Relaxed structures: V3Hf on amorphous ZrO2

The learned potential PET-MAD made the oxide and the electrode by melting and quenching. DFT then relaxed the atoms toward forces of 0.1 eV/Å.

A periodic stack of oxide and electrode (Hf19O84V57Zr42), relaxed in r2SCAN:
202
Lattice="10.5 0 0 0 10.5 0 0 0 25.0285" pbc="T T T"
Zr 7.521 2.914 0.13
Zr 1.91 8.033 0.113
Zr 1.891 2.653 0.225
O 0.175 9.007 0.421
Zr 9.671 5.717 0.67
O 0.272 3.861 0.939
O 5.546 4.742 0.925
O 0.731 1.181 0.994
O 5.572 9.993 1.147
O 3.039 4.175 1.209
O 3.444 6.838 1.188
O 5.95 7.522 1.248
O 2.944 9.372 1.224
O 8.217 9.457 1.332
O 5.997 2.051 1.365
O 8.284 4.378 1.411
O 0.821 6.667 1.412
O 3.396 1.639 1.458
O 8.607 1.617 1.467
Zr 6.811 5.876 2.104
O 8.709 6.792 2.253
Zr 7.01 0.407 2.387
Zr 4.507 8.393 2.414
Zr 4.643 3.287 2.491
Zr 2.26 5.638 2.543
Zr 2.023 0.326 2.572
Zr 10.065 2.823 2.59
Zr 9.433 8.681 2.845
O 0.827 9.22 3.319
O 6.351 4.315 3.428
O 0.678 4.593 3.353
O 0.945 1.741 3.478
O 5.984 9.445 3.566
O 8.726 0.01 3.663
O 5.701 6.884 3.651
O 3.05 7.15 3.732
O 3.36 9.867 3.807
O 3.578 4.581 3.852
O 4.074 2.024 3.997
O 6.532 1.498 4.071
O 9.026 3.298 4.371
O 8.643 8.02 4.65
Zr 4.886 0.303 5.045
Zr 2.139 8.503 5.092
Zr 6.659 8.183 5.204
Zr 8.151 1.111 5.327
Zr 7.235 4.402 5.316
Zr 0.08 4.662 5.316
Zr 4.32 6.124 5.355
O 0.814 6.739 5.376
O 4.467 8.425 5.613
Zr 3.462 3.047 5.692
O 1.319 3.069 5.935
O 6.753 10.158 5.88
O 5.266 4.072 5.961
O 6.385 6.302 6.045
O 3.133 0.919 6.124
O 8.896 5.553 6.094
O 0.583 9.46 6.323
O 9.768 1.261 6.541
O 7.5 2.764 6.523
O 2.862 4.998 6.54
Hf 9.712 7.651 6.484
Zr 1.263 1.205 7.05
V 1.642 6.453 7.315
V 3.958 8.288 7.472
V 1.413 3.964 7.72
V 9.551 10.128 7.714
V 6.566 10.321 7.826
V 4.173 0.884 7.85
Hf 5.901 3.17 7.867
V 1.575 8.903 7.957
V 8.871 2.218 8.062
Hf 9.425 5.072 8.235
Hf 6.292 6.586 8.171
V 3.633 5.431 8.366
V 8.171 8.59 9.056
V 0.257 7.692 9.251
V 5.372 9.156 9.533
V 2.982 10.3 9.518
V 0.005 0.134 9.565
V 3.155 7.291 9.578
V 0.025 2.763 9.734
V 7.888 0.77 9.771
Hf 3.022 2.781 9.774
V 1.394 5.235 9.785
V 5.54 1.512 10.029
V 5.241 5.128 10.268
Hf 7.679 3.93 10.521
V 9.297 6.5 10.486
V 7.001 7.421 10.913
V 1.94 8.974 10.958
V 3.559 5.293 11.358
V 6.741 9.978 11.638
V 4.121 0.389 11.682
Hf 9.54 9.11 11.655
V 9.002 1.745 11.789
V 10.153 4.24 11.766
Hf 1.195 1.039 11.864
Hf 1.316 6.625 12.131
Hf 4.618 8.066 12.097
V 6.49 1.795 12.299
V 4.899 3.449 12.342
V 1.835 3.646 12.464
V 8.833 6.299 12.618
V 6.219 5.701 12.846
V 8.009 3.882 13.448
V 7.373 8.463 13.416
V 2.462 9.665 13.396
V 3.353 1.994 13.687
V 9.809 0.31 14.036
V 10.303 2.426 14
V 2.947 7.544 14.242
Hf 3.452 4.928 14.387
Hf 5.196 10.291 14.387
V 7.727 1.276 14.454
Hf 0.108 8.267 14.477
Hf 0.143 5.133 14.588
V 5.859 2.655 14.667
V 8.149 6.363 14.836
V 5.573 7.508 14.864
V 1.631 0.714 15.211
V 6.046 5.081 15.231
V 7.917 9.23 15.706
V 1.843 2.872 15.767
V 3.055 9.005 16.002
Hf 8.065 3.829 16.352
V 1.557 7.075 16.602
Hf 9.698 1.487 16.695
V 3.62 0.68 16.789
V 1.687 4.548 16.838
V 9.772 6.948 16.836
V 6.668 1.043 16.871
Hf 4.49 3.332 16.898
Hf 4.242 6.423 17.004
V 7.038 7.026 17.027
V 5.485 9.012 17.065
Hf 0.379 9.488 17.319
V 8.056 9.592 17.908
O 2.547 6.78 18.319
O 8.227 3.874 18.537
O 4.512 4.976 18.605
O 9.773 6.188 18.553
O 3.155 0.632 18.697
Zr 1.776 2.215 18.739
O 1.284 4.357 18.734
O 6.875 0.487 18.808
O 10.209 2.197 18.754
O 7.033 6.363 18.838
O 4.963 9.462 18.897
Zr 3.034 8.755 19
Zr 6.384 4.479 19.212
Zr 8.266 1.824 19.464
O 0.99 9.347 19.467
Zr 9.88 4.496 19.672
Zr 6.17 7.991 19.695
Zr 4.997 0.863 19.81
Zr 2.853 5.318 19.823
Zr 10.096 7.75 19.826
O 8.185 8.667 19.845
O 3.189 3.151 19.964
O 6.374 2.56 20.236
O 4.28 7.37 20.48
O 1.351 6.688 20.706
O 3.217 9.792 20.984
O 8.764 3.274 21.084
O 9.368 6.004 21.116
O 8.94 0.781 21.157
O 1.388 1.427 21.224
O 0.662 3.912 21.216
O 6.01 9.721 21.166
O 6.461 5.02 21.297
O 4.569 1.764 21.701
O 10.052 8.733 21.733
O 2.937 4.951 21.8
Zr 8.083 9.563 21.786
Zr 1.253 9.909 21.774
Zr 2.862 2.826 22.039
Zr 10.139 2.275 22.267
Zr 6.053 3.19 22.264
Zr 4.313 8.617 22.256
Zr 1.025 5.579 22.411
O 7.168 7.744 22.424
Zr 7.983 5.907 22.651
O 2.359 8.761 23.184
O 0.24 0.393 23.265
O 1.283 3.346 23.433
O 4.444 3.858 23.378
O 7.327 4.218 23.603
O 9.889 5.589 23.666
O 4.955 7.088 23.693
O 5.16 9.692 23.735
O 8.059 9.844 23.82
O 3.047 1.534 23.904
O 6.281 1.819 23.861
O 9.07 2.143 24.025
O 2.175 6.167 24.049
Zr 4.135 5.524 24.565
Zr 6.719 8.413 24.629
O 7.896 6.699 24.719
Zr 4.748 0.877 24.839
Zr 9.604 0.182 24.98

A periodic stack of oxide and electrode (Hf19O84V57Zr42), relaxed in r2SCAN:
202
Lattice="10.5 0 0 0 10.5 0 0 0 25.4834" pbc="T T T"
Zr 6.887 8.107 0.207
Zr 8.197 1.46 0.307
Zr 4.209 10.04 0.274
Zr 3.991 2.886 0.399
O 0.753 4.916 0.678
O 7.336 10.136 0.841
O 7.798 3.457 0.883
O 2.126 2.495 1.039
O 10.11 2.342 1.146
O 6.32 6.191 1.143
Zr 10.201 6.433 1.125
O 5.101 8.461 1.283
O 2.289 10.241 1.343
O 4.685 1.167 1.558
O 4.101 4.489 1.743
O 8.224 7.95 1.913
O 10.409 10.115 1.851
O 2.692 7.379 1.999
Zr 4.478 6.549 2.064
O 8.187 1.406 2.48
O 8.952 5.405 2.514
Zr 1.079 1.553 2.601
Zr 8.387 9.864 2.604
Zr 8.85 3.336 2.746
O 0.127 7.438 2.878
Zr 1.629 8.863 2.899
Zr 4.791 0.705 3.609
O 2.881 2.083 3.595
O 3.591 9.46 3.681
O 0.027 2.844 3.792
Zr 3.726 3.93 3.807
O 6.565 10.097 3.804
O 5.561 2.613 3.921
O 4.955 5.84 3.898
Zr 8.959 6.86 3.956
O 0.999 0.132 4.103
O 2.262 5.146 4.141
O 9.067 9.109 4.516
O 8.122 3.622 4.657
O 7.263 7.3 4.954
O 1.451 8.236 4.979
O 9.96 5.687 5.226
O 4.081 0.683 5.636
Zr 6.475 2.979 5.709
Zr 1.48 6.151 5.676
Zr 3.33 9.052 5.702
Zr 7.231 9.441 5.684
O 3.975 3.499 5.845
Zr 5.519 6.569 5.754
Zr 0.091 9.926 5.881
Zr 9.842 3.563 6.017
O 3.487 6.896 6.013
O 5.382 8.642 6.059
O 6.609 0.967 6.15
Zr 2.349 1.95 6.391
O 1.311 4.068 6.45
O 0.143 1.587 6.576
O 1.97 10.295 6.623
O 6.081 4.817 6.718
O 8.772 10.127 6.964
O 8.202 2.827 7.151
V 4.939 0.9 7.436
Hf 4.376 3.693 7.841
V 3.347 6.939 8.056
Hf 7.504 1.031 8.202
V 5.54 8.937 8.159
V 0.743 7.528 8.413
V 9.226 8.909 8.488
Hf 1.277 4.594 8.573
V 9.182 6.123 8.609
Hf 2.554 9.77 8.552
Hf 6.318 5.822 8.702
Hf 0.016 1.633 8.783
V 8.689 3.768 8.8
V 2.745 1.846 9.198
V 4.808 0.64 9.825
V 7.455 7.968 9.856
V 3.823 5.435 9.994
V 4.69 8.161 10.012
V 2.062 7.523 10.206
Hf 5.867 3.273 10.294
V 0.49 9.56 10.359
V 10.012 6.971 10.685
V 6.815 10.231 10.678
V 8.286 2.206 10.783
V 9.042 10.205 10.756
V 2.704 3.147 10.87
V 10.118 4.213 10.883
V 8.031 5.209 11.175
V 5.964 6.272 11.476
V 1.711 5.456 11.617
Hf 2.885 10.171 11.709
Hf 0.451 1.577 11.922
V 3.611 7.254 12.076
V 4.986 1.418 12.156
V 4.204 4.677 12.431
V 5.38 9.203 12.548
V 1.153 7.92 12.637
Hf 8.027 8.078 12.593
V 6.223 3.283 13.03
V 8.882 3.338 13.124
Hf 7.659 0.628 13.239
V 0.825 3.847 13.282
V 10.022 5.948 13.263
V 10.263 9.839 13.35
V 3.078 2.661 13.375
V 7.405 5.294 13.769
V 5.266 6.548 13.897
V 3.531 8.632 14.327
V 1.979 0.289 14.357
Hf 2.433 5.899 14.419
Hf 4.772 0.918 14.875
V 10.251 1.791 14.887
V 8.796 7.258 15.001
V 0.677 8.578 15.028
V 4.638 4.12 15.143
V 9.497 4.331 15.249
V 2.123 2.901 15.338
Hf 6.259 8.644 15.291
Hf 7.242 2.74 15.633
Hf 8.737 10.179 15.971
V 6.872 5.789 16.151
V 4.545 6.623 16.378
Hf 0.292 6.252 16.597
V 2.539 7.863 16.573
Hf 1.111 0.162 17.118
V 0.884 3.275 17.118
V 2.967 4.947 17.249
V 4.223 9.661 17.214
V 6.209 0.459 17.255
V 8.404 7.616 17.282
V 9.321 2.255 17.379
V 5.44 4.007 17.437
Hf 3.561 1.971 17.654
V 8.439 4.723 17.663
V 5.974 7.992 18.012
O 1.848 6.702 18.127
O 9.624 6.283 18.45
V 6.064 5.736 18.629
O 2.13 3.664 18.748
O 7.518 8.461 19.027
O 4.517 9.02 19.052
O 0.585 10.497 19.112
O 6.674 0.594 19.22
O 9.146 1.728 19.248
O 5.2 2.776 19.214
Zr 8.695 10.172 19.184
Zr 0.759 5.204 19.326
Zr 7.336 2.777 19.433
Zr 3.532 7.145 19.352
O 3.015 1.393 19.672
Zr 0.832 2.102 19.753
O 7.644 4.924 19.765
Zr 4.734 0.316 20.081
Zr 3.793 3.955 20.176
Zr 8.336 6.934 20.153
O 4.949 5.822 20.286
O 9.722 8.529 20.306
O 10.374 3.852 20.632
O 2.375 5.561 20.683
O 2.327 8.258 20.733
Zr 0.834 9.587 20.952
O 0.103 1.067 21.465
O 7.843 2.59 21.605
O 2.351 3.142 21.599
O 6.929 7.378 21.591
O 7.929 10.272 21.609
O 4.835 9.097 21.662
O 4.933 1.383 21.89
O 9.354 6.19 21.907
O 4.839 4.023 22.059
O 2.504 10.374 22.065
Zr 9.24 4.119 22.298
Zr 5.759 5.877 22.359
Zr 6.635 9.16 22.643
Zr 2.28 5.144 22.74
Zr 3.141 8.418 22.699
Zr 9.207 0.737 22.886
Zr 2.88 1.625 22.9
Zr 6.191 2.595 22.923
O 3.896 6.49 22.916
O 10.482 9.371 22.919
O 1.439 7.063 23.006
O 7.298 4.577 23.079
O 0.441 4.611 23.403
Zr 9.902 7.442 23.507
O 7.242 1.168 23.937
O 9.414 2.696 23.882
O 8.118 8.513 23.933
O 1.323 1.283 24.189
O 2.76 3.651 24.244
O 6.191 6.659 24.189
O 5.55 9.289 24.374
O 4.152 1.296 24.494
O 2.731 9.248 24.516
O 5.633 3.569 24.75
O 9.524 0.264 24.873
O 8.853 6.147 25.018
Zr 0.734 3.221 25.054
Zr 7.091 4.992 25.226
Zr 0.848 9.979 25.291
O 0.241 8.006 25.362

A periodic stack of oxide and electrode (Hf19O84V57Zr42), relaxed in r2SCAN:
202
Lattice="10.5 0 0 0 10.5 0 0 0 25.0025" pbc="T T T"
O 1.178 0.255 0.112
Zr 4.39 8.199 0.142
O 4.999 10.07 0.231
Zr 8.143 2.478 0.342
O 9.403 4.171 0.304
Zr 1.934 5.507 0.305
Zr 2.284 1.835 0.406
O 8.847 0.576 0.784
O 6.307 1.571 0.834
O 6.831 4.204 0.873
O 5.166 6.331 0.899
O 7.206 8.506 0.946
O 2.549 7.395 1.141
O 8.416 6.402 1.516
Zr 5.131 3.554 1.637
O 3.611 1.101 1.825
O 9.823 8.95 1.838
O 3.16 4.767 1.954
O 0.682 5.807 2.011
O 1.193 1.933 2.22
Zr 9.391 4.777 2.234
Zr 5.448 0.093 2.291
Zr 10.171 0.603 2.33
O 4.551 8.644 2.289
O 9.022 2.563 2.381
Zr 1.022 7.871 2.677
Zr 4.373 6.673 2.767
Zr 7.987 8.052 2.86
O 5.711 2.186 2.998
O 6.358 6.946 3.207
O 1.337 9.85 3.22
O 7.201 9.927 3.35
O 5.132 4.761 3.634
Zr 2.595 0.991 3.651
O 7.96 4.521 3.732
Zr 2.075 4.637 3.904
O 2.475 6.862 3.87
O 9.846 7.368 3.871
O 3.197 2.959 3.994
O 0.163 4.077 3.99
O 4.333 0.2 4.199
O 9.626 0.793 4.315
Zr 8.907 2.828 4.55
Zr 5.215 2.878 4.773
Zr 6.676 5.806 4.888
O 7.207 1.858 5.095
O 7.511 7.89 5.286
Zr 7.754 10.331 5.449
O 4.909 6.868 5.625
O 2.165 1.26 5.706
O 2.868 5.056 5.757
Zr 9.421 7.186 6.005
O 6.082 4.171 6.112
O 8.41 5.427 6.091
O 9.548 9.337 6.19
Zr 2.831 7.268 6.266
Zr 0.424 0.48 6.422
O 4.468 1.986 6.417
O 9.738 2.409 6.396
O 5.977 10.028 6.381
O 0.779 6.695 6.527
O 2.058 9.274 6.574
Zr 3.887 10.441 6.569
V 4.728 5.364 7.111
Hf 6.089 7.988 7.122
V 2.694 2.38 7.485
V 2.423 4.558 7.597
V 0.201 3.28 7.792
Hf 7.454 4.654 7.81
V 5.519 2.329 7.986
V 8.567 1.768 8.171
V 6.489 0.208 8.323
Hf 9.171 9.465 8.333
Hf 0.663 6.341 8.617
V 2.002 9.21 8.59
V 3.57 6.691 8.898
V 4.666 4.115 9.195
V 4.364 8.941 9.155
V 8.511 6.804 9.439
Hf 0.53 1.008 9.545
V 5.972 6.454 9.454
Hf 3.562 1.09 9.591
V 9.388 3.803 9.584
V 7.073 8.8 9.904
V 1.574 3.427 10.012
V 6.8 2.453 10.164
V 8.321 0.614 10.495
V 2.513 5.14 10.602
V 7.329 4.706 10.846
V 5.751 0.304 10.882
V 10.165 5.636 11.135
V 2.288 7.364 11.057
V 2.617 9.58 11.119
Hf 10.021 8.696 11.157
V 4.886 5.929 11.44
V 5.109 8.394 11.545
Hf 4.384 3.073 11.683
V 7.546 7.003 11.761
Hf 9.404 2.73 11.975
Hf 1.715 1.538 12.47
V 7.32 9.617 12.518
V 1.107 4.215 12.646
V 0.815 6.637 12.994
Hf 4.404 0.253 13.245
V 6.149 4.62 13.215
V 3.382 5.333 13.219
V 8.88 5.395 13.153
V 3.408 7.991 13.232
Hf 6.871 2.04 13.402
V 9.221 0.368 13.686
Hf 1.103 9.338 13.81
V 8.788 8.016 13.94
Hf 5.872 7.285 14.108
V 4.029 3.014 14.414
V 9.232 3.442 14.71
V 6.951 9.942 14.838
V 0.331 1.434 14.927
V 7.658 5.327 15.088
V 2.405 6.826 15.052
Hf 1.461 4.126 15.333
V 4.476 5.055 15.436
V 10.187 6.488 15.382
V 3.974 9.489 15.399
V 2.469 1.019 15.607
V 5.187 1.395 15.833
V 9.554 9.362 15.818
V 6.427 3.534 16.117
Hf 8.365 1.479 16.478
V 1.831 8.716 16.465
Hf 7.541 7.439 16.882
V 6.457 9.916 16.866
V 9.259 4.359 17.03
Hf 4.378 7.411 16.962
V 0.391 2.449 17.378
Hf 3.429 3.325 17.446
V 2.089 5.936 17.435
V 10.451 7.511 17.525
V 0.794 10.434 17.486
V 3.668 10.351 17.61
O 7.426 3.186 17.756
O 7.572 0.545 18.185
O 5.904 6.834 18.367
Zr 5.872 1.742 18.541
O 8.758 7.483 18.641
O 4.803 3.414 19.026
O 2.712 4.748 18.965
O 9.336 4.868 19.021
O 0.961 6.704 19.081
Zr 8.774 9.654 19.142
O 0.379 2.868 19.285
O 4.669 0.189 19.442
Zr 2.086 8.435 19.446
O 0.404 9.785 19.378
Zr 8.533 2.973 19.531
Zr 4.777 5.409 19.492
Zr 5.585 8.7 19.475
Zr 0.854 4.788 19.974
O 6.912 4.746 20.142
O 9.249 1.085 20.234
Zr 8.256 6.329 20.229
Zr 0.971 1.142 20.327
O 3.92 7.526 20.325
O 7.074 9.697 20.437
O 6.784 2.117 20.559
O 2.733 2.317 20.84
O 6.477 7.233 20.899
O 2.499 10.198 21.069
O 8.927 8.145 21.218
Zr 4.114 0.88 21.268
O 2.157 5.449 21.483
O 9.796 5.64 21.483
O 4.612 5.005 21.582
O 8.677 3.325 21.659
O 1.483 7.971 21.744
O 0.845 3.431 21.872
Zr 6.44 3.761 21.94
O 0.198 0.476 22.174
Zr 8.667 1.261 22.224
Zr 3.359 6.916 22.228
Zr 6.944 8.644 22.322
O 4.735 2.603 22.401
Zr 2.874 3.748 22.472
O 5.416 10.302 22.477
Zr 10.259 7.366 22.572
Zr 9.993 4.125 23.189
Zr 1.635 9.951 23.219
O 7.346 4.995 23.306
O 8.061 10.126 23.29
O 7.029 2.181 23.435
O 3.072 0.999 23.5
O 5.646 7.529 23.609
O 3.113 8.492 23.602
O 8.294 7.525 23.706
O 9.538 2.207 23.805
O 3.299 5.62 23.831
O 0.4 5.909 23.93
O 0.126 8.741 24.013
Zr 5.267 1.255 24.079
O 1.644 3.577 24.388
Zr 7.044 6.22 24.907
O 4.174 2.89 24.969
Zr 8.856 9.192 24.968

A periodic stack of oxide and electrode (Hf19O84V57Zr42), relaxed in r2SCAN:
202
Lattice="10.5 0 0 0 10.5 0 0 0 25.3598" pbc="T T T"
O 4.63 2.503 0.016
Zr 9.974 4.109 0.352
Zr 7.037 5.795 0.513
Zr 3.609 7.272 0.451
Zr 8.679 9.22 0.46
O 2.652 0.514 0.568
O 4.757 9.027 0.738
O 8.68 2.418 0.805
O 1.146 2.705 0.751
O 1.899 8.271 0.953
Zr 6.52 2.453 1.136
O 0.881 5.168 1.223
O 10.487 10.482 1.151
O 5.122 6.219 1.271
O 7.275 7.766 1.3
O 9.741 7.91 1.571
O 8.714 5.282 1.677
O 5.39 0.888 1.771
O 3.316 3.786 1.976
O 6.43 4.341 2.015
O 7.901 10.241 1.996
Zr 1.956 9.921 2.172
Zr 0.846 6.85 2.264
Zr 5.846 9.518 2.485
Zr 9.42 1.225 2.552
O 2.994 6.663 2.635
O 10.155 3.266 2.99
Zr 4.578 5.114 2.986
O 7.527 2.259 3.077
Zr 1.781 3.029 3.068
O 1.02 1.023 3.227
Zr 8.284 7.379 3.199
O 3.731 9.574 3.331
Zr 8.299 4.159 3.392
O 1.213 8.557 3.589
O 10.121 6.445 3.805
O 6.402 8.128 3.774
O 5.222 3.599 4.188
O 7.552 5.769 4.236
O 6.027 0.096 4.398
O 9.199 0.968 4.52
O 2.277 4.338 4.489
Zr 3.182 7.816 4.539
O 2.851 1.875 4.738
O 4.478 6.208 4.72
O 8.727 8.633 4.703
Zr 7.093 1.799 5.128
Zr 4.024 0.187 5.437
Zr 0.636 0.942 5.411
O 8.259 3.49 5.536
Zr 0.037 8.058 5.519
O 1.754 6.842 5.609
O 2.101 9.785 5.634
Zr 3.985 3.478 5.751
Zr 6.83 9.094 5.768
O 4.698 8.593 5.868
O 5.207 1.831 6.132
O 0.447 2.81 6.168
Zr 1.024 4.894 6.23
O 9.835 6.263 6.394
Zr 7.949 5.358 6.499
O 6.898 7.129 6.479
O 10.307 9.939 6.612
O 7.62 0.599 6.732
O 5.806 4.577 6.766
Hf 4.924 6.474 6.785
O 3.229 5.154 6.888
V 2.233 6.943 7.596
V 8.358 2.683 7.694
Hf 1.659 9.732 7.783
V 4.425 9.034 7.907
Hf 5.775 0.945 8.003
Hf 0.862 2.45 8.213
Hf 8.804 10.047 8.182
V 10.27 6.973 8.271
V 7.089 7.756 8.355
V 6.502 3.822 8.464
Hf 3.266 4.183 8.797
V 3.161 1.261 9.327
V 0.72 5.119 9.26
V 8.179 5.598 9.362
V 4.86 7.623 9.63
V 7.428 1.698 10.133
V 9.131 3.687 10.118
Hf 2.127 7.762 10.109
V 6.675 9.853 10.138
V 9.649 1.347 10.163
V 4.666 2.239 10.439
V 5.983 6.052 10.358
V 8.441 7.855 10.424
V 1.35 0.318 10.505
V 10.293 9.113 10.621
V 4.063 9.84 10.856
Hf 1.473 3.198 11.132
V 6.402 3.799 11.121
V 3.577 5.43 11.127
V 10.316 6.329 11.056
V 7.933 5.714 12.054
V 8.643 10.16 12.151
V 2.998 1.208 12.402
V 8.753 2.407 12.354
V 3.799 7.535 12.404
Hf 6.424 8.372 12.414
Hf 6.011 1.026 12.543
V 1.659 9.19 12.546
V 1.734 6.026 12.568
V 4.114 3.596 12.688
V 9.898 4.63 12.827
V 0.206 0.942 12.924
V 9.651 7.551 12.977
V 5.665 5.66 13.102
V 4.074 9.679 13.715
V 6.976 3.599 13.78
Hf 1.535 3.106 14.165
V 3.355 5.586 14.321
V 8.308 0.685 14.393
V 2.091 8.189 14.544
V 0.525 5.997 14.571
V 10.23 9.461 14.626
V 8.075 5.833 14.714
V 9.145 3.283 14.773
V 7.88 8.331 14.785
V 1.994 0.311 14.853
V 4.994 7.404 14.919
Hf 4.373 1.803 14.956
V 6.226 9.764 15.095
V 5.61 4.564 15.488
V 6.96 1.996 15.839
V 10.3 1.318 15.93
V 9.63 7.318 15.977
V 3.034 4.156 16.228
Hf 2.076 6.812 16.745
Hf 4.055 9.665 16.655
Hf 0.191 4.231 16.791
V 7.72 4.523 16.846
V 2.296 1.671 17.03
V 4.382 5.689 17.141
Hf 0.997 9.623 17.131
Hf 6.759 7.263 17.218
Hf 8.342 9.974 17.269
V 8.638 2.54 17.424
Hf 5.186 2.78 17.764
O 7.67 5.706 18.554
O 10.068 9.301 18.587
O 1.671 7.573 18.686
O 4.283 9.498 18.744
O 0.53 4.573 18.818
O 3.404 2.481 18.929
Zr 2.527 4.261 19.025
O 5.826 7.491 19.187
O 4.018 5.693 19.259
O 7.896 0.166 19.359
O 8.83 2.562 19.429
Zr 10.155 0.838 19.499
Zr 3.192 0.593 19.573
O 6.042 3.546 19.635
Zr 9.184 4.706 19.567
Zr 3.582 7.719 19.592
Zr 6.251 9.452 19.719
Zr 6.052 5.58 19.936
O 5.394 0.88 20.083
Zr 0.434 8.153 20.304
O 9.884 6.466 20.409
Zr 7.088 1.915 20.463
O 2.195 9.53 20.472
O 1.157 1.785 20.588
O 10.109 9.889 20.998
O 2.437 4.35 21.205
O 4.64 8.706 21.211
O 2.246 7.292 21.415
O 9.801 3.994 21.487
O 7.54 5.412 21.492
O 7.197 8.694 21.483
O 5.013 6.108 21.781
O 8.142 0.878 22.031
Zr 1.056 3.168 22.082
O 6.833 2.878 22.322
Zr 2.918 9.177 22.426
Zr 9.605 5.829 22.53
Zr 8.823 9.467 22.523
O 10.038 7.818 22.554
Zr 2.944 5.759 22.742
Zr 5.818 8.127 22.933
Zr 6.066 4.641 22.985
O 0.957 5.152 23.162
O 4.166 4.188 23.357
O 4.698 9.93 23.427
O 1.614 10.199 23.474
O 2.124 2.392 23.708
O 3.68 7.625 23.667
Zr 8.058 1.975 23.755
O 10.052 2.662 23.906
O 6.228 6.417 24.089
O 7.536 8.752 24.072
O 9.373 0.094 24.235
O 8.957 5.452 24.434
Zr 0.805 1.014 24.752
O 6.918 3.842 24.786
O 6.705 1.016 24.875
O 2.899 5.591 24.929
Zr 4.602 0.432 25.189
Zr 2.981 3.566 25.2
